Relaxed surfaces of Sr2AlTaO6 (Fm-3m)

Miller indices refer to the conventional cell with roughly a = 7.8 Å. A slab's termination, or an adsorbate's site, needn't be the most stable one. Unless it was free, the lattice is the bulk crystal's, which may come from another functional.

A (310) slab (9 Al, 54 O, 18 Sr and 9 Ta atoms), relaxed in r2SCAN:
90
Lattice="7.7873 0 0 0 12.3128 0 0 0 26.5449" pbc="T T F"
O 0 2.238 7.819
O 3.894 8.127 7.842
O 1.807 9.833 8.265
O 5.981 9.833 8.265
Ta 3.894 9.869 8.435
Sr 1.801 3.796 8.538
Sr 5.987 3.796 8.538
Al 0 10.061 8.598
O 3.894 5.361 8.895
O 3.894 11.821 8.874
O 0 5.548 8.98
O 0 11.702 9.147
Ta 0 1.308 9.438
Sr 1.971 7.34 9.436
Sr 5.816 7.34 9.436
O 2.011 1.349 9.561
O 5.776 1.349 9.561
Al 3.894 1.16 9.708
O 0 9.003 10.025
O 3.894 3.01 10.132
O 3.894 9.412 10.237
O 0 3.149 10.296
O 1.919 4.928 10.843
Ta 3.894 4.94 10.777
O 5.869 4.928 10.843
Al 0 4.972 10.795
Sr 1.925 11.189 10.818
Sr 5.862 11.189 10.818
O 3.894 6.856 11.284
O 3.894 0.549 11.392
O 0 0.72 11.499
O 0 6.7 11.489
Sr 1.883 2.466 12.039
Sr 5.904 2.466 12.039
Ta 0 8.584 12.015
O 1.985 8.629 11.974
O 5.803 8.629 11.974
Al 3.894 8.626 12.059
O 0 10.507 12.512
O 0 4.289 12.668
O 3.894 4.36 12.718
O 3.894 10.421 12.709
Al 0 0 13.272
O 1.917 0 13.272
Ta 3.894 0 13.272
O 5.87 0 13.272
Sr 1.948 6.156 13.272
Sr 5.839 6.156 13.272
O 3.894 1.892 13.836
O 3.894 7.953 13.827
O 0 8.024 13.877
O 0 1.806 14.033
Ta 0 3.729 14.53
Al 3.894 3.686 14.486
Sr 1.883 9.846 14.506
Sr 5.904 9.846 14.506
O 1.985 3.684 14.571
O 5.803 3.684 14.571
O 0 11.593 15.046
O 0 5.613 15.056
O 3.894 11.764 15.153
O 3.894 5.457 15.26
Sr 1.925 1.124 15.727
Sr 5.862 1.124 15.727
O 1.919 7.385 15.702
O 5.869 7.385 15.702
Al 0 7.341 15.75
Ta 3.894 7.373 15.768
O 0 9.164 16.249
O 3.894 2.901 16.308
O 3.894 9.302 16.413
O 0 3.309 16.52
Al 3.894 11.153 16.837
O 2.011 10.964 16.984
O 5.776 10.964 16.984
Sr 1.971 4.973 17.109
Sr 5.816 4.973 17.109
Ta 0 11.005 17.107
O 0 0.611 17.398
O 0 6.765 17.565
O 3.894 0.492 17.671
O 3.894 6.952 17.65
Al 0 2.252 17.947
Sr 1.801 8.516 18.007
Sr 5.987 8.516 18.007
Ta 3.894 2.443 18.11
O 1.807 2.48 18.28
O 5.981 2.48 18.28
O 3.894 4.186 18.703
O 0 10.075 18.726

A (310) slab (9 Al, 54 O, 18 Sr and 9 Ta atoms), relaxed in r2SCAN with the first 36 atoms held:
90
Lattice="7.7873 0 0 0 12.3128 0 0 0 27.7551" pbc="T T F"
Al 0 2.463 12.02
O 1.913 2.463 12.02
Ta 3.894 2.463 12.02
O 5.874 2.463 12.02
Sr 1.947 8.619 12.02
Sr 5.84 8.619 12.02
O 0 4.278 12.625
O 3.894 4.341 12.646
O 3.894 10.476 12.604
O 0 10.455 12.667
Sr 1.947 0 13.251
Sr 5.84 0 13.251
Ta 0 6.156 13.251
O 1.98 6.156 13.251
Al 3.894 6.156 13.251
O 5.807 6.156 13.251
O 0 1.857 13.835
O 3.894 1.836 13.899
O 0 8.035 13.878
O 3.894 7.972 13.856
Sr 1.947 3.694 14.483
Sr 5.84 3.694 14.483
Al 0 9.85 14.483
O 1.913 9.85 14.483
Ta 3.894 9.85 14.483
O 5.874 9.85 14.483
O 0 5.53 15.13
O 3.894 5.551 15.067
O 0 11.666 15.088
O 3.894 11.729 15.109
Ta 0 1.231 15.714
O 1.98 1.231 15.714
Al 3.894 1.231 15.714
O 5.807 1.231 15.714
Sr 1.947 7.388 15.714
Sr 5.84 7.388 15.714
O 0 2.059 7.67
O 2.092 3.7 8.275
O 5.695 3.7 8.275
Ta 0 3.733 8.36
Al 3.894 3.982 8.574
O 0 5.676 8.878
O 3.894 5.667 8.966
O 0 11.845 8.999
Sr 1.748 1.177 9.531
Sr 6.04 1.177 9.531
O 1.935 7.425 9.617
O 5.853 7.425 9.617
Al 0 7.356 9.668
Ta 3.894 7.468 9.695
O 3.894 3.123 10.135
O 0 3.182 10.167
O 0 9.123 10.2
O 3.894 9.33 10.173
Ta 0 10.988 10.624
Sr 1.915 4.992 10.741
Sr 5.872 4.992 10.741
O 2.027 11.156 10.774
O 5.76 11.156 10.774
Al 3.894 11.024 10.915
O 3.894 0.615 11.208
O 0 0.709 11.376
O 0 6.727 11.381
O 3.894 6.822 11.462
O 3.894 3.046 16.253
O 0 3.143 16.27
O 0 9.208 16.368
O 3.894 9.261 16.396
Al 0 4.903 16.937
O 1.927 4.906 16.92
O 5.86 4.906 16.92
Ta 3.894 4.839 16.954
Sr 1.879 11.173 17.049
Sr 5.908 11.173 17.049
O 0 6.74 17.472
O 3.894 0.673 17.559
O 0 0.789 17.609
O 3.894 6.719 17.706
Sr 1.946 2.425 18.048
Sr 5.842 2.425 18.048
Al 3.894 8.452 17.952
O 2.156 8.646 18.361
O 5.631 8.646 18.361
Ta 0 8.703 18.387
O 3.894 4.196 18.799
O 0 4.307 18.762
O 0 10.482 18.764
Sr 1.734 6.038 19.206
Sr 6.053 6.038 19.206
O 0 7.62 19.947
